Relaxed surfaces of IrTe3 (Pca21)

Miller indices refer to the conventional cell with roughly a = 19.4 Å, b = 6.5 Å, c = 6.5 Å. A slab's termination, or an adsorbate's site, needn't be the most stable one. Unless it was free, the lattice is the bulk crystal's, which may come from another functional.

A (110) slab (16 Ir and 48 Te atoms), relaxed in r2SCAN+rVV10:
64
Lattice="6.4405 0 0 0 20.4204 0 0 0 26.543" pbc="T T F"
Te 3.852 15.132 7.017
Te 1.025 16.289 7.538
Te 5.799 11.339 7.561
Te 3.212 12.509 8.007
Te 5.45 7.678 8.158
Te 3.778 4.165 8.6
Te 2.282 9.165 8.6
Ir 3.096 6.702 8.934
Ir 3.138 16.863 8.882
Te 0.697 5.587 9.141
Te 4.049 0.541 9.174
Te 0.799 1.972 9.628
Ir 6.338 9.731 9.641
Te 5.629 17.356 9.616
Ir 6.348 19.922 9.874
Te 5.699 13.836 10.158
Te 2.311 18.955 10.193
Ir 3.297 12.803 10.606
Ir 3.18 2.557 10.726
Te 3.993 10.237 10.683
Te 2.415 15.314 10.755
Te 0.877 11.74 11.125
Te 4.013 6.68 11.265
Te 5.597 3.054 11.665
Ir 6.354 5.591 11.689
Te 0.755 8.135 11.672
Ir 6.43 15.779 11.789
Te 2.357 4.568 12.254
Te 5.605 19.924 12.317
Te 2.695 0.858 12.682
Te 4.057 16.369 12.831
Te 4.053 12.763 13.217
Te 0.833 17.799 13.326
Te 0.837 14.193 13.712
Te 5.915 9.284 13.861
Te 2.385 10.638 14.226
Te 5.577 5.574 14.289
Ir 3.21 14.783 14.754
Te 3.975 2.007 14.871
Ir 3.134 4.551 14.854
Te 2.377 7.088 14.878
Te 0.793 3.462 15.278
Te 4.097 18.822 15.418
Ir 6.4 7.584 15.817
Te 5.635 15.248 15.788
Ir 0.077 17.759 15.937
Te 0.772 20.325 15.86
Te 5.531 11.607 16.35
Te 2.479 16.726 16.385
Ir 3.128 10.64 16.669
Ir 3.118 0.411 16.902
Te 4.019 8.17 16.915
Te 2.408 13.206 16.927
Te 3.918 4.555 17.402
Te 0.829 9.601 17.369
Ir 6.316 3.44 17.609
Ir 6.358 13.699 17.661
Te 5.503 0.977 17.943
Te 0.558 5.977 17.943
Te 2.23 2.464 18.385
Te 6.432 18.054 18.536
Te 4.245 14.274 19.005
Te 2.579 19.223 18.982
Te 0.632 15.431 19.526

A (100) slab (8 Ir and 24 Te atoms), relaxed in r2SCAN+rVV10:
32
Lattice="6.4405 0 0 0 6.479 0 0 0 32.1487" pbc="T T F"
Te 2.465 0.605 7.096
Te 0.843 4.112 7.11
Ir 3.124 4.868 8.242
Te 3.951 2.404 8.736
Te 5.584 5.646 8.76
Te 0.789 2.486 10.294
Te 2.385 5.682 10.509
Ir 3.16 1.677 11.231
Ir 6.391 4.83 11.211
Te 5.624 0.827 12.001
Te 4.038 3.998 12.138
Te 0.817 4.055 13.612
Te 2.414 0.849 13.662
Ir 0.008 1.613 14.45
Te 4.075 2.475 15.306
Te 5.856 5.707 15.383
Te 0.855 2.475 16.843
Te 2.635 5.707 16.766
Ir 3.228 1.613 17.699
Te 5.634 0.849 18.487
Te 4.038 4.055 18.537
Te 0.818 3.998 20.011
Te 2.404 0.827 20.148
Ir 6.38 1.677 20.918
Ir 3.171 4.83 20.938
Te 5.606 5.682 21.64
Te 4.009 2.486 21.855
Te 0.73 2.404 23.412
Te 2.364 5.646 23.389
Ir 6.344 4.868 23.907
Te 4.064 4.112 25.038
Te 5.686 0.605 25.053

A (210) slab (16 Ir and 48 Te atoms), relaxed in r2SCAN+rVV10:
64
Lattice="6.4405 0 0 0 23.3007 0 0 0 25.5639" pbc="T T F"
Te 5.875 20.825 7.316
Te 2.279 22.182 7.628
Te 4.151 1.087 7.689
Te 3.812 4.756 8.046
Ir 0.028 23.278 8.227
Te 0.879 2.452 8.451
Te 5.43 8.258 8.472
Te 5.807 11.978 8.824
Te 0.682 6.006 8.937
Ir 3.083 7.112 8.997
Ir 6.281 19.038 9.109
Te 3.804 15.768 9.223
Te 2.252 9.58 9.259
Te 3.197 13.004 9.528
Ir 3.197 2.66 9.691
Te 3.826 18.967 9.749
Te 0.772 16.859 10.222
Ir 6.318 9.892 10.417
Te 5.621 2.991 10.673
Te 6.098 23.037 10.663
Te 2.918 0.402 11.002
Te 0.723 20.346 10.992
Te 3.983 6.536 11.264
Ir 6.332 5.398 11.413
Te 3.957 10.111 11.501
Ir 3.133 17.054 11.487
Te 2.353 4.212 11.674
Te 0.714 7.861 12.011
Te 5.624 13.706 12.012
Ir 3.229 12.571 12.129
Te 0.813 11.451 12.379
Te 5.581 17.202 12.587
Te 2.361 14.987 12.977
Te 4.034 20.738 13.185
Ir 0.009 19.618 13.435
Te 3.934 1.028 13.553
Te 2.404 18.483 13.552
Te 5.573 4.676 13.89
Ir 6.353 15.135 14.077
Te 0.737 22.078 14.063
Ir 3.112 3.49 14.151
Te 0.762 2.352 14.3
Te 6.138 8.486 14.562
Te 3.944 11.843 14.572
Te 2.4 5.898 14.891
Te 2.877 9.152 14.901
Ir 3.097 22.297 15.147
Te 3.992 15.33 15.342
Te 0.605 13.222 15.815
Ir 6.418 6.228 15.873
Te 6.417 19.185 16.035
Te 0.584 16.421 16.341
Te 5.473 22.609 16.305
Ir 3.061 13.151 16.455
Ir 6.303 1.776 16.567
Te 3.902 2.883 16.627
Te 2.587 20.211 16.74
Te 2.21 0.631 17.092
Te 4.099 6.436 17.113
Ir 3.248 8.911 17.337
Te 0.592 4.132 17.518
Te 0.93 7.801 17.875
Te 5.499 10.007 17.936
Te 2.655 11.364 18.248
